Relaxed structures from a DFT study of these cases:
- Mo(CO)6 adsorbed on bare Pt(111)
- the reaction Mo(CO)6 → Mo(CO)5* + CO* on bare Pt(111)

They can include metastable forms and reference structures, such as a clean host or a free molecule. Learned potentials proposed many of the starting structures, and made any amorphous part.

A slab (C6MoO6Pt64), relaxed in r2SCAN+rVV10 with the first 32 atoms held:
77
Lattice="11.1024 0 0 -5.5512 9.615 0 0 0 27.5" pbc="T T F"
Pt 0 1.602 6
Pt 2.776 1.602 6
Pt 5.551 1.602 6
Pt 8.327 1.602 6
Pt -1.388 4.006 6
Pt 1.388 4.006 6
Pt 4.163 4.006 6
Pt 6.939 4.006 6
Pt -2.776 6.41 6
Pt 0 6.41 6
Pt 2.776 6.41 6
Pt 5.551 6.41 6
Pt -4.163 8.814 6
Pt -1.388 8.814 6
Pt 1.388 8.814 6
Pt 4.163 8.814 6
Pt 1.388 0.801 8.266
Pt 4.163 0.801 8.266
Pt 6.939 0.801 8.266
Pt 9.715 0.801 8.266
Pt 0 3.205 8.266
Pt 2.776 3.205 8.266
Pt 5.551 3.205 8.266
Pt 8.327 3.205 8.266
Pt -1.388 5.609 8.266
Pt 1.388 5.609 8.266
Pt 4.163 5.609 8.266
Pt 6.939 5.609 8.266
Pt -2.776 8.012 8.266
Pt 0 8.012 8.266
Pt 2.776 8.012 8.266
Pt 5.551 8.012 8.266
Pt 1.388 2.406 10.476
Pt 4.212 2.375 10.534
Pt 9.666 2.375 10.534
Pt 0.002 4.807 10.477
Pt 2.774 4.807 10.477
Pt 5.558 4.8 10.494
Pt 8.32 4.8 10.494
Pt -4.163 7.211 10.496
Pt -1.385 7.22 10.494
Pt 4.161 7.22 10.494
Pt 1.388 7.268 10.534
Pt -2.766 9.613 10.494
Pt 5.542 9.613 10.494
Pt 5.577 0.015 10.617
Pt 8.301 0.015 10.616
Pt 6.939 2.374 10.616
Pt 0.052 1.598 12.748
Pt 2.724 1.598 12.748
Pt -1.366 4.054 12.748
Pt 4.141 4.054 12.748
Pt -0.03 6.367 12.748
Pt 2.806 6.367 12.748
Pt 1.388 4.006 12.78
Pt 6.939 4.058 12.792
Pt -2.787 6.417 12.785
Pt 5.563 6.417 12.786
Pt -4.163 8.801 12.785
Pt -1.433 8.788 12.792
Pt 4.208 8.788 12.792
Pt 5.465 1.652 13.02
Pt 8.413 1.652 13.018
Pt 1.388 8.715 13.02
C 4.99 1.928 14.884
C 8.889 1.927 14.885
C 1.387 8.165 14.883
Mo 6.943 0.804 15.324
O -1.374 2.412 15.532
O 4.152 2.41 15.535
O 1.385 7.199 15.535
C 5.588 0.021 16.579
C 8.301 0.018 16.571
C 6.942 2.372 16.572
O 6.941 3.24 17.313
O -0.712 9.205 17.324
O 3.501 9.198 17.311

A slab (C6MoO6Pt64), relaxed in r2SCAN+rVV10 with the first 32 atoms held:
77
Lattice="11.1024 0 0 -5.5512 9.615 0 0 0 27.5" pbc="T T F"
Pt 0 1.602 6
Pt 2.776 1.602 6
Pt 5.551 1.602 6
Pt 8.327 1.602 6
Pt -1.388 4.006 6
Pt 1.388 4.006 6
Pt 4.163 4.006 6
Pt 6.939 4.006 6
Pt -2.776 6.41 6
Pt 0 6.41 6
Pt 2.776 6.41 6
Pt 5.551 6.41 6
Pt -4.163 8.814 6
Pt -1.388 8.814 6
Pt 1.388 8.814 6
Pt 4.163 8.814 6
Pt 1.388 0.801 8.266
Pt 4.163 0.801 8.266
Pt 6.939 0.801 8.266
Pt 9.715 0.801 8.266
Pt 0 3.205 8.266
Pt 2.776 3.205 8.266
Pt 5.551 3.205 8.266
Pt 8.327 3.205 8.266
Pt -1.388 5.609 8.266
Pt 1.388 5.609 8.266
Pt 4.163 5.609 8.266
Pt 6.939 5.609 8.266
Pt -2.776 8.012 8.266
Pt 0 8.012 8.266
Pt 2.776 8.012 8.266
Pt 5.551 8.012 8.266
Pt 0.015 0.04 10.547
Pt 2.761 0.041 10.547
Pt 5.543 0.004 10.488
Pt 8.334 0.004 10.488
Pt -1.345 2.395 10.546
Pt 4.121 2.395 10.546
Pt 6.939 2.416 10.477
Pt -2.765 4.801 10.494
Pt 0.028 4.774 10.546
Pt 2.747 4.774 10.546
Pt 5.541 4.801 10.494
Pt -4.163 7.223 10.494
Pt -1.399 7.205 10.477
Pt 1.388 7.202 10.488
Pt 4.174 7.205 10.478
Pt 1.388 2.403 10.661
Pt 5.601 1.613 12.748
Pt 8.277 1.613 12.748
Pt -0.035 6.446 12.748
Pt 2.81 6.447 12.748
Pt -1.373 8.764 12.748
Pt 4.148 8.765 12.748
Pt -1.446 4.039 12.791
Pt 4.221 4.039 12.791
Pt 6.939 4.018 12.795
Pt -2.787 6.402 12.796
Pt 5.563 6.403 12.796
Pt -4.164 8.745 12.792
Pt 1.387 8.813 12.76
Pt -0.075 1.559 13.017
Pt 2.848 1.559 13.018
Pt 1.388 4.092 13.017
C -0.569 1.277 14.877
C 3.343 1.272 14.873
C 1.388 4.66 14.878
Mo 1.381 2.408 15.322
O 4.174 0.792 15.533
O 9.697 0.794 15.528
O 1.39 5.627 15.527
C 1.383 0.842 16.573
C 0.022 3.192 16.565
C 2.738 3.186 16.575
O -0.732 3.627 17.303
O 3.488 3.615 17.32
O -4.166 9.592 17.317

A slab (C6MoO6Pt64), relaxed in r2SCAN+rVV10 with the first 32 atoms held:
77
Lattice="11.1024 0 0 -5.5512 9.615 0 0 0 27.5" pbc="T T F"
Pt 0 1.602 6
Pt 2.776 1.602 6
Pt 5.551 1.602 6
Pt 8.327 1.602 6
Pt -1.388 4.006 6
Pt 1.388 4.006 6
Pt 4.163 4.006 6
Pt 6.939 4.006 6
Pt -2.776 6.41 6
Pt 0 6.41 6
Pt 2.776 6.41 6
Pt 5.551 6.41 6
Pt -4.163 8.814 6
Pt -1.388 8.814 6
Pt 1.388 8.814 6
Pt 4.163 8.814 6
Pt 1.388 0.801 8.266
Pt 4.163 0.801 8.266
Pt 6.939 0.801 8.266
Pt 9.715 0.801 8.266
Pt 0 3.205 8.266
Pt 2.776 3.205 8.266
Pt 5.551 3.205 8.266
Pt 8.327 3.205 8.266
Pt -1.388 5.609 8.266
Pt 1.388 5.609 8.266
Pt 4.163 5.609 8.266
Pt 6.939 5.609 8.266
Pt -2.776 8.012 8.266
Pt 0 8.012 8.266
Pt 2.776 8.012 8.266
Pt 5.551 8.012 8.266
Pt 5.534 -0.001 10.494
Pt 8.305 0.015 10.51
Pt 11.083 0.012 10.544
Pt 1.354 2.385 10.548
Pt 4.125 2.384 10.513
Pt -0.021 4.793 10.496
Pt 2.766 4.787 10.493
Pt 5.565 4.78 10.545
Pt -1.429 7.187 10.516
Pt 1.375 7.195 10.485
Pt 4.172 7.185 10.501
Pt 6.919 7.222 10.54
Pt -2.801 9.613 10.522
Pt 6.942 2.423 10.575
Pt 9.714 2.384 10.58
Pt 8.305 4.793 10.554
Pt 5.494 1.594 12.782
Pt -1.359 4.045 12.811
Pt 1.365 4.037 12.791
Pt 4.103 3.967 12.789
Pt -0.028 6.401 12.79
Pt 2.747 6.374 12.782
Pt 1.321 8.736 12.765
Pt 4.091 8.743 12.756
Pt -1.393 8.784 12.771
Pt 8.241 1.477 12.904
Pt 2.767 1.614 12.888
Pt -2.789 6.435 12.882
Pt 5.477 6.403 12.861
Pt -4.208 8.816 12.867
Pt -0.078 1.619 13.013
Pt 6.922 3.964 13.032
C 1.41 0.776 14.228
C 6.869 5.728 14.217
Mo 9.004 2.91 15.031
C 8.128 1.05 15.104
O 1.504 0.711 15.402
O 6.851 5.872 15.39
O 7.664 0.09 15.562
C -1.354 4.639 15.844
C 7.463 3.242 16.239
O -0.959 5.57 16.368
C -1 2.1 16.483
O 6.556 3.37 16.922
O -0.401 1.637 17.338

A slab (C6MoO6Pt64), relaxed in r2SCAN+rVV10 with the first 32 atoms held:
77
Lattice="11.1024 0 0 -5.5512 9.615 0 0 0 27.5" pbc="T T F"
Pt 0 1.602 6
Pt 2.776 1.602 6
Pt 5.551 1.602 6
Pt 8.327 1.602 6
Pt -1.388 4.006 6
Pt 1.388 4.006 6
Pt 4.163 4.006 6
Pt 6.939 4.006 6
Pt -2.776 6.41 6
Pt 0 6.41 6
Pt 2.776 6.41 6
Pt 5.551 6.41 6
Pt -4.163 8.814 6
Pt -1.388 8.814 6
Pt 1.388 8.814 6
Pt 4.163 8.814 6
Pt 1.388 0.801 8.266
Pt 4.163 0.801 8.266
Pt 6.939 0.801 8.266
Pt 9.715 0.801 8.266
Pt 0 3.205 8.266
Pt 2.776 3.205 8.266
Pt 5.551 3.205 8.266
Pt 8.327 3.205 8.266
Pt -1.388 5.609 8.266
Pt 1.388 5.609 8.266
Pt 4.163 5.609 8.266
Pt 6.939 5.609 8.266
Pt -2.776 8.012 8.266
Pt 0 8.012 8.266
Pt 2.776 8.012 8.266
Pt 5.551 8.012 8.266
Pt 1.386 2.392 10.496
Pt 4.148 2.385 10.496
Pt 6.92 2.393 10.485
Pt 9.697 2.403 10.474
Pt -0.015 4.834 10.523
Pt 2.764 4.799 10.492
Pt 5.54 4.806 10.499
Pt 1.356 7.207 10.521
Pt 4.16 7.203 10.487
Pt -5.521 9.583 10.516
Pt -0.044 9.583 10.532
Pt 2.74 9.597 10.494
Pt -2.793 4.848 10.55
Pt -4.144 7.212 10.604
Pt -1.415 7.203 10.617
Pt -2.769 9.571 10.597
Pt -0.045 1.631 12.739
Pt 4.106 8.798 12.737
Pt 2.764 1.61 12.8
Pt 5.514 1.609 12.784
Pt 8.301 1.589 12.773
Pt 6.876 3.928 12.758
Pt -1.388 3.954 12.765
Pt 1.373 3.994 12.783
Pt 4.125 3.979 12.788
Pt 2.78 6.365 12.766
Pt 5.489 6.377 12.783
Pt 1.406 8.836 12.843
Pt 0 6.355 12.914
Pt -1.403 8.825 13.036
Pt -4.242 8.864 12.97
Pt -2.845 6.284 13.053
C 0.168 7.973 14.205
C -4.637 9.19 14.922
C -2.952 5.758 14.969
Mo -2.928 7.971 15.277
O 0.322 7.948 15.385
O 0.082 0.206 15.453
O 8.112 4.764 15.573
C 3.142 0.103 16.148
C 6.762 7.417 16.54
O 3.476 1.065 16.661
C -1.794 7.332 16.835
O 5.926 7.078 17.244
O -1.258 6.984 17.777

A slab (C6MoO6Pt64), relaxed in r2SCAN+rVV10 with the first 32 atoms held:
77
Lattice="11.1024 0 0 -5.5512 9.615 0 0 0 27.5" pbc="T T F"
Pt 0 1.602 6
Pt 2.776 1.602 6
Pt 5.551 1.602 6
Pt 8.327 1.602 6
Pt -1.388 4.006 6
Pt 1.388 4.006 6
Pt 4.163 4.006 6
Pt 6.939 4.006 6
Pt -2.776 6.41 6
Pt 0 6.41 6
Pt 2.776 6.41 6
Pt 5.551 6.41 6
Pt -4.163 8.814 6
Pt -1.388 8.814 6
Pt 1.388 8.814 6
Pt 4.163 8.814 6
Pt 1.388 0.801 8.266
Pt 4.163 0.801 8.266
Pt 6.939 0.801 8.266
Pt 9.715 0.801 8.266
Pt 0 3.205 8.266
Pt 2.776 3.205 8.266
Pt 5.551 3.205 8.266
Pt 8.327 3.205 8.266
Pt -1.388 5.609 8.266
Pt 1.388 5.609 8.266
Pt 4.163 5.609 8.266
Pt 6.939 5.609 8.266
Pt -2.776 8.012 8.266
Pt 0 8.012 8.266
Pt 2.776 8.012 8.266
Pt 5.551 8.012 8.266
Pt -1.377 2.403 10.468
Pt 4.168 2.378 10.51
Pt 6.949 2.414 10.474
Pt -2.761 4.825 10.494
Pt 0.045 4.768 10.548
Pt 5.56 4.816 10.487
Pt -1.363 7.188 10.494
Pt 1.412 7.184 10.537
Pt 4.164 7.181 10.535
Pt 0.041 9.583 10.514
Pt 2.795 9.591 10.523
Pt 5.553 9.575 10.546
Pt 1.412 2.384 10.564
Pt 2.761 4.788 10.588
Pt -4.143 7.254 10.567
Pt -2.775 9.605 10.561
Pt -0.117 1.562 12.721
Pt 5.685 1.577 12.757
Pt 8.326 1.624 12.756
Pt -1.395 3.995 12.776
Pt 4.244 4.019 12.774
Pt 6.972 4.013 12.785
Pt -0.005 6.337 12.796
Pt -2.741 6.402 12.806
Pt 5.621 6.38 12.798
Pt -1.322 8.743 12.771
Pt 3.004 1.577 12.868
Pt 2.793 6.325 12.93
Pt 1.394 8.775 12.896
Pt 4.182 8.763 12.883
Pt 1.408 3.908 13.058
Pt -4.142 8.841 13.066
C 2.792 7.958 14.223
Mo 1.298 1.563 14.898
C 3.389 1.591 14.975
C 1.301 3.679 15.191
C -4.236 9.05 15.179
O 2.805 7.989 15.402
C -0.651 1.571 15.536
O 4.432 1.609 15.495
O 1.267 4.604 15.894
O -4.253 8.131 15.892
O 9.404 1.591 15.99
C 1.714 1.516 16.899
O 1.983 1.478 18

A slab (C6MoO6Pt64), relaxed in r2SCAN+rVV10 with the first 32 atoms held:
77
Lattice="11.1024 0 0 -5.5512 9.615 0 0 0 27.5" pbc="T T F"
Pt 0 1.602 6
Pt 2.776 1.602 6
Pt 5.551 1.602 6
Pt 8.327 1.602 6
Pt -1.388 4.006 6
Pt 1.388 4.006 6
Pt 4.163 4.006 6
Pt 6.939 4.006 6
Pt -2.776 6.41 6
Pt 0 6.41 6
Pt 2.776 6.41 6
Pt 5.551 6.41 6
Pt -4.163 8.814 6
Pt -1.388 8.814 6
Pt 1.388 8.814 6
Pt 4.163 8.814 6
Pt 1.388 0.801 8.266
Pt 4.163 0.801 8.266
Pt 6.939 0.801 8.266
Pt 9.715 0.801 8.266
Pt 0 3.205 8.266
Pt 2.776 3.205 8.266
Pt 5.551 3.205 8.266
Pt 8.327 3.205 8.266
Pt -1.388 5.609 8.266
Pt 1.388 5.609 8.266
Pt 4.163 5.609 8.266
Pt 6.939 5.609 8.266
Pt -2.776 8.012 8.266
Pt 0 8.012 8.266
Pt 2.776 8.012 8.266
Pt 5.551 8.012 8.266
Pt 5.551 0.012 10.477
Pt -1.36 2.37 10.546
Pt 1.36 2.371 10.545
Pt 4.154 2.397 10.494
Pt 6.95 2.397 10.494
Pt -0.001 4.799 10.488
Pt 2.786 4.801 10.477
Pt 5.552 4.82 10.494
Pt 8.316 4.801 10.477
Pt -1.396 7.216 10.488
Pt 1.395 7.216 10.488
Pt -4.178 7.252 10.546
Pt 4.178 7.252 10.547
Pt -2.819 9.607 10.547
Pt 2.819 9.606 10.547
Pt 0.001 0 10.661
Pt -1.423 4.043 12.748
Pt 1.422 4.044 12.747
Pt -2.761 6.361 12.748
Pt 2.759 6.361 12.747
Pt -1.34 8.825 12.748
Pt 1.337 8.825 12.749
Pt 2.833 1.636 12.791
Pt 5.551 1.615 12.796
Pt 8.269 1.634 12.793
Pt 4.175 3.999 12.795
Pt 6.928 3.998 12.795
Pt 5.551 6.342 12.791
Pt -0.001 6.41 12.76
Pt 0 1.688 13.016
Pt -4.092 8.771 13.019
Pt 4.086 8.771 13.015
C 0.01 2.256 14.876
C -3.602 8.475 14.874
C 3.597 8.482 14.878
Mo 5.54 9.613 15.321
O 0.019 3.22 15.53
O -2.774 7.989 15.533
O 2.76 7.99 15.523
C 1.345 0.773 16.578
C 9.728 0.789 16.558
C 5.538 8.05 16.573
O 2.094 1.196 17.328
O 8.972 1.228 17.291
O 5.536 7.182 17.314

A slab (C6MoO6Pt64), relaxed in r2SCAN+rVV10 with the first 32 atoms held:
77
Lattice="11.1024 0 0 -5.5512 9.615 0 0 0 27.5" pbc="T T F"
Pt 0 1.602 6
Pt 2.776 1.602 6
Pt 5.551 1.602 6
Pt 8.327 1.602 6
Pt -1.388 4.006 6
Pt 1.388 4.006 6
Pt 4.163 4.006 6
Pt 6.939 4.006 6
Pt -2.776 6.41 6
Pt 0 6.41 6
Pt 2.776 6.41 6
Pt 5.551 6.41 6
Pt -4.163 8.814 6
Pt -1.388 8.814 6
Pt 1.388 8.814 6
Pt 4.163 8.814 6
Pt 1.388 0.801 8.266
Pt 4.163 0.801 8.266
Pt 6.939 0.801 8.266
Pt 9.715 0.801 8.266
Pt 0 3.205 8.266
Pt 2.776 3.205 8.266
Pt 5.551 3.205 8.266
Pt 8.327 3.205 8.266
Pt -1.388 5.609 8.266
Pt 1.388 5.609 8.266
Pt 4.163 5.609 8.266
Pt 6.939 5.609 8.266
Pt -2.776 8.012 8.266
Pt 0 8.012 8.266
Pt 2.776 8.012 8.266
Pt 5.551 8.012 8.266
Pt 2.781 0.025 10.488
Pt 8.309 0.011 10.493
Pt 11.086 0.011 10.475
Pt 5.568 0.054 10.519
Pt 1.396 2.432 10.487
Pt 9.701 2.42 10.472
Pt 0.008 4.842 10.536
Pt 2.803 4.823 10.496
Pt -4.14 7.225 10.508
Pt 4.152 7.217 10.488
Pt 4.203 2.426 10.551
Pt 6.921 2.45 10.631
Pt -2.774 4.822 10.571
Pt 5.6 4.821 10.574
Pt -1.375 7.214 10.552
Pt 1.342 7.21 10.558
Pt -1.28 3.93 12.747
Pt -1.373 8.882 12.734
Pt 0.027 1.617 12.763
Pt 8.382 1.608 12.779
Pt 2.767 1.669 12.771
Pt 1.444 4.04 12.786
Pt 4.168 4.095 12.805
Pt 2.774 6.445 12.799
Pt 5.505 6.491 12.781
Pt 1.408 8.816 12.785
Pt 4.145 8.843 12.783
Pt -4.215 8.943 12.753
Pt -2.868 6.631 12.866
Pt 5.594 1.681 12.976
Pt 7.037 4.133 13.089
Pt -0.02 6.415 13.065
C 5.394 1.365 14.776
Mo -1.975 5.197 14.907
C -2.997 7.013 14.996
C 7.227 4.295 15.211
C -0.151 6.307 15.163
C -1.03 3.483 15.509
O -3.506 7.929 15.504
O 5.281 1.148 15.889
O 6.368 3.964 15.927
O 0.626 6.804 15.875
O -0.526 2.564 15.966
C -2.089 5.518 16.922
O -2.162 5.72 18.035
